Relaxed point defects in WS4B2 (P3m1)

Each is one defect in a periodic cell, named by the atoms that it adds and removes. Nearby atoms may have rearranged, and its site needn't be the most stable one. Unless it was free, the lattice is the bulk crystal's, which may come from another functional.

B in place of one S atom (B25S47W12, charge -1), relaxed in r2SCAN+rVV10:
84
Lattice="9.3236 5.383 0 0 10.7659 0 0 0 13.0705" pbc="T T T"
S 3.101 1.8 1.57
S 1.547 4.492 1.571
S 4.654 4.489 1.57
S 7.762 4.491 1.571
S 3.1 7.184 1.57
S 6.211 7.182 1.57
S 9.317 7.183 1.57
S 1.548 9.874 1.57
S 4.656 9.873 1.571
S 7.764 9.873 1.57
S 6.207 12.566 1.57
S 9.318 12.568 1.57
S 1.555 2.701 4.857
S 4.659 2.696 4.874
S 0.002 5.391 4.863
S 3.108 5.391 4.864
S 6.216 5.389 4.862
S 9.322 5.389 4.857
S 1.555 8.086 4.872
S 4.664 8.081 4.865
S 7.773 8.08 4.867
S 3.109 10.773 4.859
S 6.217 10.772 4.865
S 7.769 13.465 4.863
B 0.016 1.793 5.7
B 3.096 1.793 5.706
B 1.557 4.491 5.689
B 4.664 4.491 5.688
B 7.774 4.493 5.689
B 0.004 7.185 5.688
B 3.111 7.186 5.689
B 6.222 7.182 5.688
B 1.556 9.891 5.704
B 4.663 9.876 5.69
B 7.775 9.873 5.688
B 6.217 12.566 5.689
B 0.097 1.745 7.422
B 3.017 1.75 7.427
B 1.557 4.485 7.389
B 4.649 4.487 7.384
B 7.779 4.495 7.389
B 0 7.199 7.384
B 3.113 7.201 7.385
B 6.233 7.172 7.384
B 4.658 9.879 7.39
B 7.79 9.868 7.384
B 1.554 9.981 7.426
B 6.205 12.555 7.385
B 1.559 0.902 7.71
S 0.015 3.578 8.188
S 3.106 3.581 8.188
S 6.216 3.591 8.194
S 1.559 6.292 8.195
S 4.669 6.285 8.193
S 7.793 6.285 8.188
S 0.013 8.99 8.188
S 3.103 8.991 8.189
S 6.227 8.973 8.195
S 4.65 11.67 8.188
S 7.777 11.668 8.194
S 3.095 1.796 11.465
S 1.547 4.491 11.471
S 4.654 4.491 11.47
S 7.763 4.491 11.471
S 3.103 7.183 11.47
S 6.21 7.181 11.471
S 9.322 7.18 11.466
S 1.547 9.881 11.465
S 4.656 9.873 11.471
S 7.764 9.875 11.471
S 6.209 12.564 11.47
S 9.316 12.567 11.471
W 1.546 2.698 13.056
W 4.652 2.695 13.051
W 3.1 5.389 13.055
W 6.207 5.387 13.055
W 9.316 5.389 13.056
W 1.548 8.083 13.052
W 4.656 8.079 13.055
W 7.764 8.08 13.052
W 3.101 10.771 13.055
W 6.208 10.771 13.056
W 9.316 10.773 13.056
W 7.761 13.463 13.055

S in place of one W atom (B24S49W11, charge -2), loosely relaxed in r2SCAN+rVV10:
84
Lattice="9.3236 5.383 0 0 10.7659 0 0 0 13.0705" pbc="T T T"
W 1.523 2.743 0.01
W 4.627 2.685 0.009
W 3.093 5.383 0.009
W 6.197 5.374 0.01
W 1.559 8.01 0.01
W 4.649 8.068 0.009
W 7.708 8.129 0.01
W 3.135 10.724 0.009
W 6.2 10.774 0.009
W 9.295 10.775 0.01
S 0.588 11.068 0.013
W 7.736 13.47 0.011
S 3.071 1.78 1.596
S 1.533 4.505 1.599
S 4.645 4.475 1.59
S 7.718 4.468 1.62
S 3.108 7.163 1.612
S 6.192 7.159 1.586
S 9.276 7.208 1.592
S 1.574 9.812 1.616
S 4.67 9.862 1.604
S 7.752 9.889 1.617
S 6.189 12.568 1.594
S 9.285 12.57 1.584
S 1.552 2.688 4.846
S -0.001 5.38 4.847
S 3.105 5.379 4.845
S 6.214 5.38 4.842
S 1.551 8.072 4.846
S 4.662 8.07 4.845
S 7.769 8.069 4.846
S 3.106 10.762 4.846
S 6.215 10.762 4.843
S 4.66 13.454 4.843
S 7.769 13.454 4.841
S 9.323 16.146 4.844
B 0.002 1.787 5.671
B 1.556 4.481 5.67
B 4.665 4.482 5.667
B -0.001 7.174 5.671
B 3.109 7.173 5.668
B 6.218 7.169 5.672
B 1.554 9.865 5.67
B 4.665 9.863 5.668
B 7.772 9.863 5.668
B 3.111 12.556 5.67
B 6.219 12.556 5.666
B 7.771 15.247 5.669
B -0.001 1.788 7.366
B 1.555 4.481 7.364
B 4.665 4.479 7.361
B 0.001 7.175 7.365
B 3.111 7.172 7.363
B 6.219 7.171 7.365
B 1.553 9.863 7.365
B 4.663 9.864 7.361
B 7.771 9.866 7.363
B 3.107 12.554 7.364
B 6.216 12.558 7.36
B 7.769 15.246 7.367
S 0.004 3.584 8.187
S 3.112 3.582 8.186
S 1.559 6.274 8.187
S 4.667 6.272 8.187
S 7.774 6.274 8.194
S 0.005 8.966 8.193
S 3.114 8.965 8.185
S 6.22 8.966 8.188
S 1.558 11.656 8.19
S 4.666 11.657 8.185
S 7.773 11.659 8.187
S 6.217 14.346 8.189
S 3.07 1.78 11.495
S 1.532 4.505 11.493
S 4.647 4.475 11.501
S 7.722 4.471 11.475
S 3.108 7.163 11.479
S 6.193 7.159 11.505
S 9.276 7.207 11.498
S 1.571 9.813 11.474
S 4.67 9.862 11.486
S 7.753 9.889 11.474
S 6.189 12.57 11.497
S 9.285 12.571 11.508

S in place of one W atom (B24S49W11, charge -1, atomic moments summing to 0.8 μB), relaxed in r2SCAN+rVV10:
84
Lattice="9.3236 5.383 0 0 10.7659 0 0 0 13.0705" pbc="T T T"
W 1.528 2.744 0.008
W 4.628 2.686 0.008
W 3.093 5.383 0.007
W 6.184 5.357 0.007
W 1.557 8.019 0.009
W 4.651 8.069 0.008
W 7.718 8.128 0.008
W 3.143 10.728 0.008
W 6.196 10.769 0.007
W 9.299 10.778 0.008
S 0.6 11.093 0.008
W 7.727 13.463 0.008
S 3.076 1.783 1.596
S 1.535 4.508 1.597
S 4.632 4.471 1.595
S 7.713 4.464 1.579
S 3.112 7.162 1.604
S 6.202 7.157 1.581
S 9.28 7.227 1.597
S 1.579 9.815 1.606
S 4.672 9.857 1.604
S 7.753 9.893 1.61
S 6.182 12.558 1.595
S 9.29 12.573 1.585
S 1.552 2.687 4.848
S 3.105 5.378 4.847
S 6.213 5.379 4.844
S 1.551 8.071 4.847
S 4.661 8.069 4.847
S 7.768 8.069 4.847
S 3.106 10.761 4.847
S 6.214 10.761 4.846
S 9.321 10.762 4.847
S 4.66 13.453 4.846
S 7.767 13.453 4.844
S 9.321 16.145 4.846
B 0.001 1.787 5.672
B 1.554 4.481 5.67
B 4.664 4.481 5.669
B 3.109 7.172 5.669
B 6.217 7.169 5.671
B 1.553 9.864 5.671
B 4.663 9.863 5.669
B 7.771 9.863 5.669
B 3.109 12.555 5.67
B 6.218 12.556 5.669
B 9.322 12.557 5.67
B 7.769 15.246 5.67
B 1.554 4.48 7.365
B 4.664 4.479 7.364
B 0 7.174 7.366
B 3.109 7.171 7.365
B 6.218 7.171 7.367
B 9.322 7.171 7.367
B 1.553 9.863 7.366
B 4.662 9.863 7.365
B 7.77 9.865 7.365
B 3.107 12.554 7.365
B 6.215 12.557 7.364
B 7.768 15.245 7.368
S 0.003 3.583 8.188
S 3.111 3.582 8.188
S 1.558 6.274 8.188
S 4.666 6.272 8.189
S 7.773 6.273 8.193
S 0.004 8.965 8.193
S 3.112 8.965 8.188
S 6.219 8.966 8.189
S 1.557 11.656 8.19
S 4.664 11.656 8.187
S 7.773 11.658 8.188
S 6.217 14.347 8.191
S 3.076 1.783 11.491
S 1.535 4.507 11.491
S 4.633 4.471 11.492
S 7.716 4.466 11.51
S 3.112 7.162 11.483
S 6.202 7.157 11.505
S 9.281 7.224 11.491
S 1.577 9.816 11.483
S 4.671 9.858 11.483
S 7.753 9.893 11.476
S 6.182 12.56 11.492
S 9.29 12.574 11.503

S in place of one B atom (B23S49W12, charge +1), loosely relaxed in r2SCAN+rVV10:
84
Lattice="9.3236 5.383 0 0 10.7659 0 0 0 13.0705" pbc="T T T"
W 1.547 2.695 0.004
W 4.65 2.698 0.007
W 3.102 5.387 0.013
W 6.207 5.386 0.006
W 9.316 5.385 0.003
W 1.544 8.073 0.003
W 4.655 8.077 0.008
W 7.764 8.077 0.004
W 3.101 10.768 0.004
W 6.206 10.769 0.012
W 9.317 10.765 0.002
W 7.761 13.458 0.003
S 3.099 1.796 1.59
S 1.546 4.487 1.592
S 4.656 4.488 1.595
S 7.761 4.485 1.585
S 3.1 7.182 1.592
S 6.21 7.18 1.591
S 9.317 7.178 1.587
S 1.548 9.866 1.584
S 4.653 9.87 1.594
S 7.763 9.871 1.591
S 6.207 12.565 1.591
S 9.315 12.559 1.587
S 0.002 10.655 4.696
S 6.196 5.366 4.825
S 1.567 8.047 4.816
S 4.68 8.062 4.818
S 3.132 10.751 4.825
S 4.65 13.444 4.823
S 7.763 13.427 4.815
S 1.557 2.678 4.873
S 0.004 5.369 4.878
S 3.075 5.353 4.882
S 7.769 8.062 4.867
S 6.255 10.734 4.881
B 0.004 1.656 5.381
B 1.583 9.831 5.614
B 7.752 15.21 5.612
B 4.644 4.468 5.668
B 6.205 7.146 5.661
B 0.007 7.173 5.672
B 3.128 7.173 5.65
B 4.692 9.85 5.667
B 3.13 12.529 5.664
B 6.21 12.552 5.651
B 1.513 4.498 5.772
B 7.824 9.877 5.77
S 9.317 7.114 7.287
B 3.127 7.22 7.339
B 1.581 9.811 7.314
B 6.212 12.595 7.34
B 7.75 15.186 7.312
B 4.642 4.485 7.364
B 0.007 7.193 7.371
B 6.172 7.195 7.357
B 4.682 9.87 7.363
B 3.153 12.58 7.36
B 1.503 4.566 7.486
B 7.837 9.943 7.485
S 3.111 3.591 8.22
S 6.204 3.593 8.167
S 7.689 6.156 8.197
S 4.656 6.285 8.187
S 1.63 6.373 8.19
S 0.009 8.977 8.167
S 3.137 8.986 8.167
S 6.231 8.965 8.219
S 1.644 11.554 8.204
S 4.68 11.663 8.187
S 7.715 11.752 8.19
S 0.016 4.142 8.614
S 3.101 1.796 11.491
S 1.558 4.491 11.498
S 4.653 4.49 11.494
S 7.76 4.487 11.491
S 3.103 7.178 11.495
S 6.209 7.179 11.493
S 9.318 7.181 11.487
S 1.548 9.869 11.491
S 4.655 9.871 11.494
S 7.754 9.874 11.498
S 6.203 12.56 11.495
S 9.315 12.557 11.488

S in place of one B atom (B23S49W12, charge -1), loosely relaxed in r2SCAN+rVV10:
84
Lattice="9.3236 5.383 0 0 10.7659 0 0 0 13.0705" pbc="T T T"
W 1.539 2.71 0.017
W 4.654 2.709 0.011
W 3.102 5.401 0.012
W 6.2 5.396 0.002
W 9.314 5.402 0.019
W 1.548 8.094 0.01
W 4.653 8.096 0.011
W 7.754 8.097 0.02
W 3.104 10.787 0.009
W 6.203 10.782 0.012
W 9.314 10.79 0.01
W 7.76 13.475 0.009
S 3.092 1.818 1.601
S 1.538 4.51 1.6
S 4.644 4.505 1.597
S 7.742 4.506 1.585
S 3.091 7.197 1.595
S 6.19 7.187 1.588
S 9.305 7.201 1.606
S 1.549 9.89 1.587
S 4.647 9.889 1.604
S 7.758 9.905 1.593
S 6.198 12.583 1.596
S 9.309 12.587 1.597
S 7.323 8.343 4.428
S 9.32 15.653 4.444
S 6.222 5.392 4.811
S 4.67 2.72 4.908
S 0.02 5.36 4.868
S 3.125 5.4 4.908
S 1.578 8.017 4.89
S 4.548 8.076 4.875
S 3.088 10.814 4.864
S 6.166 10.839 4.888
S 7.706 13.376 4.876
S 1.666 2.774 4.975
B 6.205 7.266 5.542
B 7.832 15.209 5.548
B 1.485 9.849 5.595
B 7.709 9.835 5.589
B 4.699 4.514 5.683
B 3.08 7.169 5.725
B 4.637 9.89 5.667
B 9.321 12.542 5.669
B 3.166 12.577 5.75
B 6.186 12.557 5.723
B 1.588 4.544 5.752
S 0.1 1.882 5.894
B 6.268 7.24 7.262
B 1.539 9.898 7.323
B 7.776 9.856 7.319
B 7.841 15.279 7.266
B 4.709 4.523 7.377
B 0.015 7.185 7.366
B 3.126 7.192 7.404
B 4.667 9.895 7.364
B 6.23 12.587 7.403
B 1.585 4.543 7.457
B 3.162 12.576 7.454
B 0.157 1.896 7.693
S 7.814 6.313 8.148
S 3.163 3.629 8.242
S 6.283 3.643 8.171
S 4.735 6.323 8.166
S 0.012 8.996 8.164
S 3.111 9.002 8.171
S 6.236 8.98 8.161
S 7.788 11.661 8.169
S 1.582 6.329 8.254
S 4.71 11.676 8.251
S 0.026 3.711 8.356
S 1.665 11.638 8.351
S 3.091 1.82 11.502
S 1.542 4.508 11.504
S 4.646 4.504 11.492
S 7.759 4.507 11.496
S 3.095 7.198 11.496
S 6.202 7.2 11.496
S 9.303 7.198 11.505
S 1.537 9.889 11.501
S 4.647 9.889 11.493
S 7.751 9.892 11.501
S 6.201 12.582 11.496
S 9.31 12.585 11.496

S in place of one B atom (B23S49W12, charge -3), loosely relaxed in r2SCAN+rVV10:
84
Lattice="9.3236 5.383 0 0 10.7659 0 0 0 13.0705" pbc="T T T"
W 1.544 2.711 0.033
W 4.645 2.717 0.024
W 3.097 5.401 0.024
W 6.196 5.404 0.016
W 9.316 5.402 0.033
W 1.541 8.096 0.024
W 4.655 8.096 0.024
W 7.756 8.096 0.032
W 3.095 10.786 0.016
W 6.208 10.786 0.025
W 9.305 10.79 0.015
W 7.759 13.475 0.024
S 3.104 1.809 1.614
S 1.542 4.511 1.612
S 4.649 4.503 1.618
S 7.754 4.504 1.611
S 3.099 7.199 1.607
S 6.203 7.193 1.615
S 9.315 7.198 1.623
S 1.551 9.885 1.615
S 4.656 9.887 1.616
S 7.759 9.893 1.616
S 6.203 12.58 1.609
S 9.314 12.581 1.613
S 1.966 2.95 4.461
S 7.41 8.296 4.494
S 9.319 15.729 4.494
S 0.007 5.372 4.831
S 6.246 5.412 4.833
S 3.085 10.798 4.834
S 3.153 5.474 4.895
S 1.589 8.034 4.898
S 4.594 8.093 4.894
S 6.186 10.84 4.899
S 7.735 13.406 4.894
S 4.742 13.474 4.897
B 3.09 1.877 5.595
B 1.605 4.453 5.595
B 6.245 7.252 5.597
B 7.742 9.83 5.603
B 1.489 9.878 5.605
B 7.84 15.251 5.599
B 4.704 4.52 5.655
B 0.009 7.157 5.657
B 3.114 7.198 5.72
B 4.64 9.901 5.657
B 6.225 12.574 5.72
S 0.064 1.851 6.068
B 3.064 1.826 7.332
B 1.549 4.458 7.334
B 7.805 4.53 7.332
B 6.262 7.205 7.33
B 7.789 9.843 7.339
B 1.526 9.92 7.338
B 4.682 4.512 7.352
B 0.006 7.176 7.354
B 3.112 7.197 7.39
B 4.651 9.896 7.354
B 6.22 12.576 7.39
B 0.01 1.822 7.77
S 3.118 3.606 8.171
S 6.241 3.608 8.172
S 1.569 6.283 8.173
S 4.683 6.308 8.171
S 0.006 8.985 8.172
S 3.1 8.996 8.175
S 6.221 8.988 8.171
S 4.658 11.691 8.172
S 7.775 11.663 8.175
S 0.008 3.718 8.381
S 7.684 6.242 8.356
S 1.655 11.625 8.376
S 3.095 1.817 11.506
S 1.547 4.502 11.512
S 4.65 4.505 11.501
S 7.764 4.506 11.514
S 3.099 7.198 11.508
S 6.208 7.201 11.507
S 9.315 7.197 11.518
S 1.541 9.889 11.507
S 4.655 9.888 11.505
S 7.754 9.885 11.506
S 6.205 12.58 11.508
S 9.313 12.582 11.503

S in place of one B atom (B23S49W12, charge -2, atomic moments summing to 0.6 μB), loosely relaxed in r2SCAN+rVV10:
84
Lattice="9.3236 5.383 0 0 10.7659 0 0 0 13.0705" pbc="T T T"
W 1.543 2.715 0.025
W 4.648 2.715 0.016
W 3.097 5.406 0.018
W 6.198 5.404 0.012
W 9.312 5.403 0.026
W 1.541 8.098 0.016
W 4.652 8.096 0.017
W 7.758 8.097 0.025
W 3.097 10.788 0.007
W 6.204 10.788 0.017
W 9.309 10.792 0.012
W 7.758 13.48 0.018
S 3.105 1.809 1.6
S 1.541 4.517 1.603
S 4.649 4.505 1.608
S 7.751 4.505 1.603
S 3.099 7.201 1.602
S 6.202 7.195 1.606
S 9.315 7.198 1.615
S 1.553 9.889 1.601
S 4.65 9.891 1.603
S 7.76 9.895 1.607
S 6.204 12.582 1.602
S 9.314 12.584 1.607
S 1.995 2.958 4.443
S 0.001 10.31 4.466
S 7.525 8.228 4.687
S 0 5.363 4.847
S 6.246 5.418 4.848
S 3.102 10.789 4.821
S 3.16 5.471 4.892
S 1.605 8.017 4.889
S 4.624 8.095 4.903
S 6.199 10.815 4.906
S 7.74 13.399 4.892
S 4.761 13.469 4.89
B 3.115 1.882 5.572
B 1.617 4.45 5.592
B 1.495 9.855 5.578
B 7.847 15.242 5.595
B 4.706 4.518 5.661
B 0.012 7.152 5.661
B 3.129 7.189 5.722
B 6.22 7.227 5.666
B 4.646 9.898 5.669
B 7.747 9.863 5.67
B 6.238 12.564 5.723
S 0.036 1.859 6.007
B 3.067 1.84 7.303
B 1.554 4.462 7.329
B 7.805 4.523 7.327
B 1.514 9.91 7.306
B 4.679 4.513 7.358
B 0.003 7.176 7.359
B 3.111 7.199 7.397
B 6.227 7.199 7.386
B 4.642 9.9 7.365
B 7.776 9.875 7.393
B 6.217 12.575 7.398
B 9.274 7.231 7.745
S 3.115 3.603 8.169
S 6.24 3.612 8.172
S 1.564 6.279 8.172
S 4.665 6.304 8.206
S 0.008 8.987 8.167
S 3.082 9.008 8.173
S 6.203 8.998 8.205
S 4.636 11.698 8.171
S 7.769 11.68 8.209
S 1.606 11.653 8.286
S 0.002 3.715 8.38
S 7.685 6.247 8.355
S 3.095 1.821 11.5
S 1.547 4.506 11.507
S 4.649 4.508 11.498
S 7.762 4.506 11.506
S 3.098 7.2 11.502
S 6.207 7.203 11.505
S 9.313 7.198 11.512
S 1.538 9.89 11.501
S 4.654 9.889 11.499
S 7.755 9.887 11.505
S 6.205 12.582 11.501
S 9.313 12.584 11.499
